Relaxed structures from a DFT study of these cases:
- the reaction Hf(OCH3)3* + CH3OH(g) → Hf(OCH3)4* + H* (on O) at a top Hf atom (originally bonded to 6 O) on bare monoclinic HfO2(-111)
- the reaction Hf(OCH3)4* + 4 H* (on O) → Hf vacancy holding 4 H + Hf(OCH3)4(g) at a top Hf atom (originally bonded to 6 O) on bare monoclinic HfO2(-111)
- the reaction Hf* + 4 CH3OH(g) → Hf vacancy holding 4 H + Hf(OCH3)4(g) at a top Hf atom (originally bonded to 6 O) on bare monoclinic HfO2(-111)
- the etch reaction HfO2(s) + 4 CH3OH(g) → Hf(OCH3)4(g) + 2 H2O(g) of bulk HfO2 (P21/c)
- a top Hf atom (originally bonded to 6 O) carrying 3 OCH3 (the surface has 3 H on its O atoms) on bare monoclinic HfO2(-111)
- a top Hf atom (originally bonded to 6 O) carrying 4 OCH3 (the surface has 4 H on its O atoms) on bare monoclinic HfO2(-111)

They can include metastable forms and reference structures, such as a clean host or a free molecule. Learned potentials proposed many of the starting structures, and made any amorphous part.

A slab (C4H16Hf36O76), relaxed in r2SCAN+rVV10 with the first 36 atoms held:
132
Lattice="11.8704 0 0 -4.9449 11.0328 0 0 0 27.5" pbc="T T F"
O 7.925 3.174 6
O 2.319 6.852 6
O -3.286 10.529 6
O 10.59 0.415 6.448
O 4.985 4.093 6.448
O -0.62 7.771 6.448
O 4.385 0.5 6.553
O -1.22 4.177 6.553
O 5.045 7.855 6.553
O 8.164 0.628 6.949
Hf 9.442 2.306 6.904
O 2.559 4.306 6.949
Hf 3.837 5.984 6.904
O -3.046 7.983 6.949
Hf -1.768 9.662 6.904
O 1.771 1.988 7.136
O 8.036 5.665 7.136
O 2.431 9.343 7.136
Hf 3.791 2.556 7.16
Hf -1.815 6.234 7.16
Hf 4.451 9.911 7.16
Hf 6.25 0.095 7.445
Hf 0.579 0.316 7.425
Hf 0.645 3.773 7.445
Hf 6.844 3.994 7.425
Hf 6.91 7.45 7.445
Hf 1.239 7.671 7.425
O 5.826 2.099 7.943
O 0.221 5.776 7.943
O 6.486 9.454 7.943
O -0.571 2.208 8.154
O 5.695 5.886 8.154
O 0.089 9.564 8.154
O 8.513 3.061 8.492
O 2.908 6.738 8.492
O -2.697 10.416 8.492
O 3.74 2.901 9.132
O -1.861 6.566 9.127
O 4.385 10.266 9.133
O 6.647 0.171 9.499
O 1.033 3.861 9.494
O 7.287 7.537 9.494
O 0.232 0.273 9.724
O 6.488 3.94 9.74
O 0.887 7.616 9.736
Hf 5.52 2.016 10.045
Hf -0.127 5.687 10.042
Hf 6.119 9.398 10.036
O 4.219 0.44 10.182
O -1.388 4.097 10.222
O 4.87 7.773 10.202
Hf -0.277 2.236 10.265
Hf 5.966 5.917 10.256
Hf 0.387 9.604 10.267
Hf 8.53 3.506 10.521
Hf 2.922 7.212 10.482
Hf -2.663 10.917 10.495
O 9.663 1.679 10.612
O 4.027 5.347 10.57
O -1.554 9.034 10.587
Hf 2.766 3.74 10.742
Hf -2.834 7.454 10.7
Hf 8.378 0.09 10.809
O 1.764 1.857 11.044
O 8.025 5.533 11.012
O 2.421 9.19 11.065
O -3.976 9.296 11.243
O 7.23 1.906 11.289
O 1.604 5.575 11.294
O 4.513 2.893 11.649
O 5.151 10.197 11.634
O -1.098 6.542 11.656
O -0.21 2.652 12.321
O 6.009 6.326 12.305
O 0.406 10.125 12.262
O 8.66 3.673 12.63
O 3.254 7.199 12.579
O -2.352 10.948 12.621
H -1.057 2.572 12.809
O -3.198 7.359 12.766
O 8.024 0.006 12.921
O 2.413 3.688 12.883
Hf 7.724 5.413 13.194
Hf 2.043 5.685 13.332
Hf 2.052 9.178 13.334
Hf -3.603 9.352 13.279
Hf 1.396 1.754 13.42
O 0.256 0.051 13.542
Hf 7.7 2.067 13.525
O 0.879 7.482 13.473
Hf 4.486 3.206 13.609
Hf -1.139 7.021 13.598
Hf 5.136 10.508 13.697
O 5.704 1.497 13.779
O 6.44 3.875 13.788
Hf 4.983 7.171 13.8
O 6.387 8.713 13.808
Hf -0.515 10.887 13.841
O 9.755 1.531 13.862
O -1.727 8.948 14.178
O 0.202 5.338 14.253
O 3.873 5.334 14.266
O 3.89 8.909 14.303
O 3.288 1.691 14.361
O -2.49 5.726 14.468
H -0.077 4.462 14.573
O 0.953 9.947 14.769
O 6.523 6.265 14.92
O 0.387 2.366 14.999
H -2.167 4.993 15.15
H 6.257 5.462 15.383
O 8.166 2.275 15.57
Hf 10.431 2.064 15.777
O 5.391 10.93 15.75
O -1.647 4.101 16.081
H 6.305 2.603 16.415
H 5.617 9.002 16.451
C 7.364 2.806 16.608
H 7.518 3.888 16.697
C 5.669 10.034 16.808
H -1.131 5.9 16.946
H 0.097 4.622 17.086
C -0.98 4.824 17.096
H 6.671 10.214 17.209
H 7.634 2.344 17.561
H 4.942 10.165 17.613
O 10.631 1.85 17.699
H -1.374 4.551 18.079
C 10.698 1.487 19.037
H 11.465 0.722 19.205
H 9.74 1.084 19.39
H -0.922 2.353 19.662

A slab (C4H16Hf36O76), relaxed in r2SCAN+rVV10 with the first 36 atoms held:
132
Lattice="11.8704 0 0 -4.9449 11.0328 0 0 0 27.5" pbc="T T F"
O 7.925 3.174 6
O 2.319 6.852 6
O -3.286 10.529 6
O 10.59 0.415 6.448
O 4.985 4.093 6.448
O -0.62 7.771 6.448
O 4.385 0.5 6.553
O -1.22 4.177 6.553
O 5.045 7.855 6.553
O 8.164 0.628 6.949
Hf 9.442 2.306 6.904
O 2.559 4.306 6.949
Hf 3.837 5.984 6.904
O -3.046 7.983 6.949
Hf -1.768 9.662 6.904
O 1.771 1.988 7.136
O 8.036 5.665 7.136
O 2.431 9.343 7.136
Hf 3.791 2.556 7.16
Hf -1.815 6.234 7.16
Hf 4.451 9.911 7.16
Hf 6.25 0.095 7.445
Hf 0.579 0.316 7.425
Hf 0.645 3.773 7.445
Hf 6.844 3.994 7.425
Hf 6.91 7.45 7.445
Hf 1.239 7.671 7.425
O 5.826 2.099 7.943
O 0.221 5.776 7.943
O 6.486 9.454 7.943
O -0.571 2.208 8.154
O 5.695 5.886 8.154
O 0.089 9.564 8.154
O 8.513 3.061 8.492
O 2.908 6.738 8.492
O -2.697 10.416 8.492
O 3.74 2.903 9.132
O -1.861 6.566 9.127
O 4.386 10.267 9.132
O 6.647 0.171 9.498
O 1.033 3.862 9.494
O 7.288 7.536 9.494
O 0.231 0.273 9.724
O 6.488 3.941 9.74
O 0.887 7.615 9.737
Hf 5.52 2.016 10.045
Hf -0.127 5.687 10.043
Hf 6.12 9.398 10.035
O 4.219 0.441 10.18
O -1.388 4.096 10.222
O 4.87 7.773 10.201
Hf -0.276 2.237 10.267
Hf 5.965 5.917 10.255
Hf 0.387 9.604 10.267
Hf 8.53 3.506 10.52
Hf 2.921 7.211 10.483
Hf -2.663 10.919 10.494
O 9.665 1.679 10.614
O 4.027 5.347 10.571
O -1.553 9.033 10.589
Hf 2.766 3.74 10.743
Hf -2.834 7.454 10.7
Hf 8.378 0.091 10.806
O 1.765 1.858 11.04
O 8.024 5.533 11.012
O 2.422 9.19 11.064
O -3.975 9.295 11.24
O 7.23 1.906 11.286
O 1.603 5.574 11.297
O 4.512 2.894 11.649
O 5.15 10.195 11.632
O -1.099 6.539 11.657
O -0.205 2.657 12.325
O 6.008 6.327 12.305
O 0.409 10.13 12.26
O 8.659 3.672 12.629
O 3.255 7.2 12.581
O -2.349 10.949 12.621
H -1.053 2.577 12.811
O -3.199 7.36 12.767
O 8.027 0.007 12.919
O 2.412 3.69 12.886
Hf 7.723 5.413 13.191
Hf 2.043 5.686 13.335
Hf 2.055 9.179 13.33
Hf -3.602 9.354 13.275
Hf 1.397 1.754 13.424
O 0.254 0.05 13.522
Hf 7.699 2.067 13.525
O 0.877 7.486 13.451
Hf 4.486 3.207 13.609
Hf -1.137 7.026 13.597
Hf 5.137 10.509 13.692
O 5.706 1.498 13.776
O 6.44 3.876 13.791
Hf 4.984 7.173 13.802
O 6.388 8.715 13.806
Hf -0.513 10.888 13.84
O 9.757 1.535 13.865
O -1.726 8.95 14.177
O 3.873 5.336 14.268
O 0.213 5.363 14.293
O 3.892 8.914 14.305
O 3.293 1.691 14.36
O -2.486 5.72 14.459
H -0.075 4.506 14.655
O 0.954 9.944 14.766
O 6.527 6.267 14.921
O 0.402 2.335 15.014
H -2.155 4.978 15.119
H 6.26 5.464 15.382
O 8.155 2.253 15.57
O 5.418 10.925 15.748
Hf 10.433 2.056 15.776
O -1.627 4.089 16.069
H 6.293 2.6 16.408
H 6.163 9.105 16.384
C 7.355 2.784 16.607
H 7.522 3.863 16.707
C 5.634 9.979 16.779
H -0.331 5.445 16.95
C -1.245 4.883 17.175
H 4.676 9.648 17.19
H -2.039 5.597 17.417
H 7.612 2.31 17.558
H 6.232 10.423 17.576
O 10.514 1.846 17.713
H -1.058 4.248 18.044
H 9.439 0.653 19.012
C 10.193 1.451 19.006
H 11.08 1.08 19.534
H 9.792 2.294 19.582

A slab (C4H16Hf36O76), relaxed in r2SCAN+rVV10 with the first 36 atoms held:
132
Lattice="11.8704 0 0 -4.9449 11.0328 0 0 0 27.5" pbc="T T F"
O 7.925 3.174 6
O 2.319 6.852 6
O -3.286 10.529 6
O 10.59 0.415 6.448
O 4.985 4.093 6.448
O -0.62 7.771 6.448
O 4.385 0.5 6.553
O -1.22 4.177 6.553
O 5.045 7.855 6.553
O 8.164 0.628 6.949
Hf 9.442 2.306 6.904
O 2.559 4.306 6.949
Hf 3.837 5.984 6.904
O -3.046 7.983 6.949
Hf -1.768 9.662 6.904
O 1.771 1.988 7.136
O 8.036 5.665 7.136
O 2.431 9.343 7.136
Hf 3.791 2.556 7.16
Hf -1.815 6.234 7.16
Hf 4.451 9.911 7.16
Hf 6.25 0.095 7.445
Hf 0.579 0.316 7.425
Hf 0.645 3.773 7.445
Hf 6.844 3.994 7.425
Hf 6.91 7.45 7.445
Hf 1.239 7.671 7.425
O 5.826 2.099 7.943
O 0.221 5.776 7.943
O 6.486 9.454 7.943
O -0.571 2.208 8.154
O 5.695 5.886 8.154
O 0.089 9.564 8.154
O 8.513 3.061 8.492
O 2.908 6.738 8.492
O -2.697 10.416 8.492
O 3.727 2.903 9.136
O -1.881 6.565 9.124
O 4.396 10.219 9.133
O 6.631 0.169 9.493
O 1.03 3.833 9.495
O 7.296 7.532 9.502
O 0.238 0.269 9.721
O 6.505 3.947 9.742
O 0.883 7.624 9.723
Hf 5.478 2.033 10.031
Hf 6.147 9.361 10.03
Hf -0.127 5.711 10.074
O 4.207 0.451 10.2
Hf -0.289 2.235 10.251
O -1.375 4.086 10.258
Hf 5.994 5.919 10.277
O 4.882 7.777 10.258
Hf 0.375 9.592 10.266
O 9.634 1.657 10.548
Hf 8.544 3.514 10.506
Hf 2.91 7.181 10.509
Hf -2.675 10.904 10.478
O 4.057 5.35 10.56
O -1.579 9.068 10.57
Hf 8.368 0.068 10.734
Hf 2.757 3.797 10.76
Hf -2.804 7.443 10.753
O 1.737 1.861 11.088
O 8.076 5.509 11.06
O 2.416 9.171 11.054
O 7.201 1.89 11.275
O 1.626 5.589 11.254
O -3.988 9.296 11.284
O 4.53 2.928 11.647
O -1.1 6.626 11.61
O 5.208 10.246 11.642
O -0.29 2.52 12.332
O 6.076 6.33 12.306
O 0.38 10.091 12.266
O 8.729 3.531 12.609
O 3.234 7.192 12.636
O -2.449 10.996 12.614
H -1.01 3.016 12.75
O 3.104 11.016 12.791
O 2.418 3.679 12.872
O -3.185 7.376 12.857
Hf 1.463 1.758 13.298
Hf 7.598 1.991 13.343
Hf 7.849 5.35 13.266
Hf 2.051 9.137 13.312
Hf -3.618 9.381 13.334
Hf 1.951 5.66 13.502
O 0.875 7.504 13.531
Hf 4.494 3.239 13.613
O -0.001 5.14 13.607
Hf 5.127 10.485 13.62
Hf -1.162 6.994 13.698
O 0.225 0.127 13.842
O 5.69 1.488 13.771
O 6.535 3.802 13.826
Hf 5.01 7.114 13.761
O 6.362 8.758 13.81
Hf -0.531 10.845 13.859
O 4.061 5.259 14.16
O -1.766 9.077 14.213
O 3.28 1.691 14.336
O 3.922 8.975 14.294
O -2.382 5.466 14.416
O 9.263 1.245 14.457
O 0.996 9.995 14.75
O 6.613 6.269 14.893
O 0.517 2.708 14.979
H 9.656 1.978 15.087
H 6.363 5.521 15.445
Hf -0.56 4.589 15.528
O 1.631 5.226 15.505
H 0.154 2.027 15.558
O -0.732 6.711 15.765
O 9.912 3.101 15.919
H 1.051 7.656 16.277
H 8.274 4.278 16.425
H 3.443 5.448 16.48
H 8.065 2.519 16.631
C 2.471 4.968 16.614
C 0.028 7.526 16.641
C 8.779 3.349 16.723
H 2.626 3.887 16.722
H -0.434 8.513 16.703
O -0.25 4.539 17.482
H 1.997 5.34 17.523
H 0.05 7.057 17.627
H 9.057 3.44 17.778
H -0.581 2.638 18.236
C -0.113 3.6 18.499
H 0.946 3.403 18.72
H -0.58 3.958 19.425

A slab (C4H16Hf36O76), relaxed in r2SCAN+rVV10 with the first 36 atoms held:
132
Lattice="11.8704 0 0 -4.9449 11.0328 0 0 0 27.5" pbc="T T F"
O 7.925 3.174 6
O 2.319 6.852 6
O -3.286 10.529 6
O 10.59 0.415 6.448
O 4.985 4.093 6.448
O -0.62 7.771 6.448
O 4.385 0.5 6.553
O -1.22 4.177 6.553
O 5.045 7.855 6.553
O 8.164 0.628 6.949
Hf 9.442 2.306 6.904
O 2.559 4.306 6.949
Hf 3.837 5.984 6.904
O -3.046 7.983 6.949
Hf -1.768 9.662 6.904
O 1.771 1.988 7.136
O 8.036 5.665 7.136
O 2.431 9.343 7.136
Hf 3.791 2.556 7.16
Hf -1.815 6.234 7.16
Hf 4.451 9.911 7.16
Hf 6.25 0.095 7.445
Hf 0.579 0.316 7.425
Hf 0.645 3.773 7.445
Hf 6.844 3.994 7.425
Hf 6.91 7.45 7.445
Hf 1.239 7.671 7.425
O 5.826 2.099 7.943
O 0.221 5.776 7.943
O 6.486 9.454 7.943
O -0.571 2.208 8.154
O 5.695 5.886 8.154
O 0.089 9.564 8.154
O 8.513 3.061 8.492
O 2.908 6.738 8.492
O -2.697 10.416 8.492
O 3.73 2.9 9.132
O -1.876 6.562 9.132
O 4.401 10.241 9.133
O 6.639 0.174 9.493
O 1.024 3.843 9.496
O 7.295 7.539 9.498
O 0.225 0.262 9.727
O 6.494 3.941 9.732
O 0.882 7.621 9.733
Hf 5.479 2.026 10.025
Hf 6.155 9.363 10.027
Hf -0.133 5.705 10.079
O 4.21 0.441 10.196
Hf 5.967 5.924 10.241
O 4.865 7.784 10.223
Hf -0.273 2.231 10.266
O -1.379 4.08 10.254
Hf 0.377 9.597 10.267
Hf 8.547 3.512 10.496
Hf 2.904 7.187 10.499
Hf -2.678 10.912 10.5
O 9.643 1.662 10.587
O 4.039 5.351 10.561
O -1.562 9.05 10.583
Hf 8.373 0.067 10.743
Hf 2.748 3.77 10.758
Hf -2.794 7.443 10.761
O 8.027 5.518 11.018
O 1.746 1.852 11.053
O 2.422 9.184 11.054
O 7.209 1.895 11.274
O 1.614 5.584 11.268
O -3.984 9.291 11.281
O 4.535 2.917 11.635
O 5.2 10.227 11.646
O -1.113 6.555 11.659
O -0.246 2.594 12.349
O 6.03 6.381 12.272
O 0.404 10.109 12.268
O 8.686 3.599 12.605
O 3.212 7.223 12.629
O -2.416 10.948 12.63
O 8.075 0.011 12.828
H -0.897 3.177 12.766
O -3.189 7.366 12.841
O 2.433 3.679 12.862
Hf 7.689 5.382 13.153
Hf 7.598 2.015 13.33
Hf 2.041 9.147 13.32
Hf -3.594 9.362 13.332
Hf 1.422 1.792 13.445
Hf 1.987 5.667 13.452
O 0.865 7.493 13.498
Hf 4.477 3.219 13.596
Hf 5.15 10.493 13.616
O 0.215 0.106 13.8
O 5.719 1.473 13.763
O 6.497 3.814 13.82
O 0.02 5.117 13.81
Hf -1.124 6.928 13.772
Hf 4.977 7.158 13.765
O 6.36 8.759 13.801
Hf -0.539 10.836 13.857
O 4.068 5.265 14.077
O -1.748 9.01 14.241
O 3.332 1.66 14.328
O 3.92 8.994 14.307
O 9.22 5.591 14.443
O 9.319 1.341 14.46
O 0.982 9.961 14.766
O 6.517 6.286 14.89
H 9.807 2.036 14.958
O 0.789 2.693 15.038
H 9.484 4.788 14.993
H 6.261 5.491 15.371
O 1.902 5.495 15.555
Hf 0.084 4.381 15.791
O -0.673 6.512 15.826
O 10.004 3.635 15.853
H 3.604 6.39 16.306
C 2.528 6.315 16.515
H 2.085 7.318 16.505
H 8.124 3.343 16.666
H -2.462 6.997 16.771
C -1.377 7.123 16.89
H -1.156 8.195 16.921
C 9.159 3.527 16.984
H 2.409 5.883 17.511
H 9.475 2.695 17.62
H 9.172 4.443 17.584
O 0.315 4.315 17.717
H -1.079 6.673 17.842
C 0.506 4.465 19.084
H 0.804 5.492 19.337
H 1.288 3.787 19.446
H -0.416 4.24 19.634

A slab (C4H16Hf36O76), relaxed in r2SCAN+rVV10 with the first 36 atoms held:
132
Lattice="11.8704 0 0 -4.9449 11.0328 0 0 0 27.5" pbc="T T F"
O 7.925 3.174 6
O 2.319 6.852 6
O -3.286 10.529 6
O 10.59 0.415 6.448
O 4.985 4.093 6.448
O -0.62 7.771 6.448
O 4.385 0.5 6.553
O -1.22 4.177 6.553
O 5.045 7.855 6.553
O 8.164 0.628 6.949
Hf 9.442 2.306 6.904
O 2.559 4.306 6.949
Hf 3.837 5.984 6.904
O -3.046 7.983 6.949
Hf -1.768 9.662 6.904
O 1.771 1.988 7.136
O 8.036 5.665 7.136
O 2.431 9.343 7.136
Hf 3.791 2.556 7.16
Hf -1.815 6.234 7.16
Hf 4.451 9.911 7.16
Hf 6.25 0.095 7.445
Hf 0.579 0.316 7.425
Hf 0.645 3.773 7.445
Hf 6.844 3.994 7.425
Hf 6.91 7.45 7.445
Hf 1.239 7.671 7.425
O 5.826 2.099 7.943
O 0.221 5.776 7.943
O 6.486 9.454 7.943
O -0.571 2.208 8.154
O 5.695 5.886 8.154
O 0.089 9.564 8.154
O 8.513 3.061 8.492
O 2.908 6.738 8.492
O -2.697 10.416 8.492
O 3.728 2.887 9.114
O -1.88 6.547 9.135
O 4.375 10.246 9.13
O 6.633 0.156 9.496
O 1.019 3.858 9.504
O 7.299 7.491 9.498
O 0.226 0.282 9.735
O 6.498 3.95 9.736
O 0.917 7.641 9.719
Hf 5.507 2.011 10.04
Hf -0.134 5.703 10.023
Hf 6.158 9.388 10.025
O 4.9 7.78 10.244
O 4.219 0.423 10.251
O -1.373 4.106 10.288
Hf 5.997 5.899 10.285
Hf 0.373 9.599 10.259
Hf -0.293 2.265 10.356
O 9.652 1.673 10.539
Hf 8.527 3.481 10.535
O 4.031 5.365 10.548
Hf 2.951 7.219 10.46
O -1.565 9.025 10.53
Hf -2.697 10.848 10.481
Hf 2.768 3.773 10.695
Hf 8.361 0.144 10.77
Hf -2.852 7.464 10.754
O 1.772 1.82 11.053
O 8.066 5.471 11.118
O 2.461 9.207 11.094
O -3.988 9.274 11.232
O 7.219 1.922 11.256
O 1.621 5.626 11.266
O 4.465 2.909 11.567
O -1.03 6.648 11.61
O 5.175 10.291 11.587
O 6.005 6.248 12.322
O 0.418 9.975 12.29
O -0.282 2.596 12.432
O 3.252 7.25 12.588
O -2.405 10.868 12.624
O 8.872 3.475 12.684
O 2.413 3.676 12.8
O -3.172 7.373 12.812
O 8.124 0.088 12.911
Hf 1.407 1.676 13.203
Hf 2.158 9.115 13.241
Hf 7.78 5.3 13.302
Hf 2.003 5.663 13.309
O 5.582 1.444 13.526
Hf 4.406 3.202 13.521
O 6.331 3.833 13.488
O 6.262 8.708 13.518
Hf -3.601 9.268 13.532
Hf 5.186 10.475 13.539
Hf -1.052 7.004 13.553
O 0.242 0.041 13.692
Hf 7.531 2.058 13.693
O 0.987 7.508 13.692
Hf 5.011 7.111 13.78
Hf -0.6 10.855 13.752
O 0.135 5.167 13.866
Hf -1.285 3.65 14.209
O 3.852 5.294 14.228
O -2.259 5.555 14.214
O -1.53 8.962 14.163
O 3.238 1.634 14.278
O 3.927 8.987 14.322
O 9.844 1.429 14.482
O 1.058 10.061 14.814
O 0.606 2.606 14.864
O 6.672 6.344 14.864
O 8.313 3.596 14.996
H 1.563 10.82 15.248
H 7.185 7.097 15.258
O 7.178 1.177 15.513
O -3.888 8.687 15.472
C 10.104 0.984 15.827
H 11.174 0.799 15.95
H 9.537 0.064 16.046
H -3.089 8.642 16.004
C 1.272 2.838 16.094
H 1.753 3.827 16.089
H 2.045 2.085 16.25
O -1.184 3.991 16.165
H 7.715 1.345 16.287
C 7.882 3.913 16.301
H 6.788 3.89 16.352
H 9.812 1.747 16.551
H 8.219 4.915 16.571
H -1.534 5.987 16.572
H 0.555 2.822 16.913
C -0.956 5.119 16.935
H 0.107 5.408 16.936
H 8.291 3.217 17.041
H -1.252 4.948 17.978

A slab (C4H16Hf36O76), relaxed in r2SCAN+rVV10 with the first 36 atoms held:
132
Lattice="11.8704 0 0 -4.9449 11.0328 0 0 0 27.5" pbc="T T F"
O 7.925 3.174 6
O 2.319 6.852 6
O -3.286 10.529 6
O 10.59 0.415 6.448
O 4.985 4.093 6.448
O -0.62 7.771 6.448
O 4.385 0.5 6.553
O -1.22 4.177 6.553
O 5.045 7.855 6.553
O 8.164 0.628 6.949
Hf 9.442 2.306 6.904
O 2.559 4.306 6.949
Hf 3.837 5.984 6.904
O -3.046 7.983 6.949
Hf -1.768 9.662 6.904
O 1.771 1.988 7.136
O 8.036 5.665 7.136
O 2.431 9.343 7.136
Hf 3.791 2.556 7.16
Hf -1.815 6.234 7.16
Hf 4.451 9.911 7.16
Hf 6.25 0.095 7.445
Hf 0.579 0.316 7.425
Hf 0.645 3.773 7.445
Hf 6.844 3.994 7.425
Hf 6.91 7.45 7.445
Hf 1.239 7.671 7.425
O 5.826 2.099 7.943
O 0.221 5.776 7.943
O 6.486 9.454 7.943
O -0.571 2.208 8.154
O 5.695 5.886 8.154
O 0.089 9.564 8.154
O 8.513 3.061 8.492
O 2.908 6.738 8.492
O -2.697 10.416 8.492
O 3.739 2.917 9.101
O -1.885 6.554 9.134
O 4.389 10.258 9.138
O 6.644 0.157 9.5
O 1.017 3.875 9.495
O 7.31 7.513 9.51
O 0.22 0.276 9.748
O 6.498 3.953 9.738
O 0.911 7.653 9.726
Hf 5.515 2.011 10.031
Hf -0.131 5.708 10.007
Hf 6.163 9.387 10.026
O 4.216 0.428 10.183
O 4.892 7.781 10.179
Hf -0.295 2.277 10.347
O -1.383 4.102 10.26
Hf 5.997 5.914 10.284
Hf 0.358 9.62 10.302
Hf 8.526 3.473 10.539
Hf 2.947 7.241 10.461
O -1.577 9.027 10.54
Hf -2.688 10.874 10.461
O 9.664 1.654 10.578
O 4.051 5.378 10.59
Hf 2.771 3.795 10.67
Hf 8.359 0.129 10.779
Hf -2.854 7.462 10.777
O 1.767 1.856 11.008
O 8.06 5.462 11.115
O 2.437 9.218 11.109
O 7.216 1.914 11.261
O 1.625 5.648 11.254
O -3.981 9.288 11.291
O 4.442 2.872 11.542
O -1.054 6.61 11.591
O 5.146 10.172 11.626
O 6.064 6.432 12.308
O 0.403 10.05 12.33
O -0.255 2.677 12.413
O -2.34 10.949 12.541
O 3.285 7.27 12.577
O 8.884 3.47 12.689
O 2.436 3.718 12.772
O -3.215 7.356 12.845
O 8.141 0.115 12.921
Hf 1.443 1.727 13.154
Hf 7.807 5.314 13.281
Hf 2.041 5.689 13.299
Hf 2.108 9.161 13.25
O 6.34 3.851 13.35
O 0.23 0.1 13.454
Hf 4.423 3.231 13.479
Hf -1.021 6.937 13.522
Hf -3.508 9.373 13.46
O 5.551 1.464 13.62
Hf 5.209 10.495 13.558
Hf 7.496 2.049 13.682
O 1.008 7.501 13.669
Hf 5.024 7.169 13.785
O 0.191 5.139 13.893
O -1.47 8.845 13.909
O 6.408 8.778 13.919
Hf -0.721 10.865 13.905
Hf -1.256 3.627 14.173
O 3.892 5.345 14.231
O -2.24 5.503 14.207
O 3.228 1.741 14.254
O 3.933 8.999 14.289
O 9.894 1.425 14.499
O 0.626 2.565 14.864
O 6.596 6.206 14.881
O 1.022 10.053 14.853
O 8.224 3.595 14.996
O -2.644 10.426 15.163
H 1.545 10.806 15.279
O 7.231 1.132 15.511
H 6.372 5.546 15.543
H 1.85 0.147 15.555
C 10.178 0.955 15.826
H 11.248 0.74 15.919
H 9.591 0.048 16.051
C 1.286 2.921 16.066
O -1.212 3.905 16.15
H 1.558 3.985 16.054
H 2.201 2.338 16.177
H 7.815 1.271 16.255
C 7.842 3.846 16.32
H 6.752 3.732 16.444
H 9.938 1.719 16.568
H 8.14 4.857 16.614
H -1.593 5.894 16.576
H 0.625 2.763 16.918
H 8.319 3.159 17.027
C -1.064 5.01 16.971
H -0.006 5.289 17.097
H -1.47 4.813 17.973
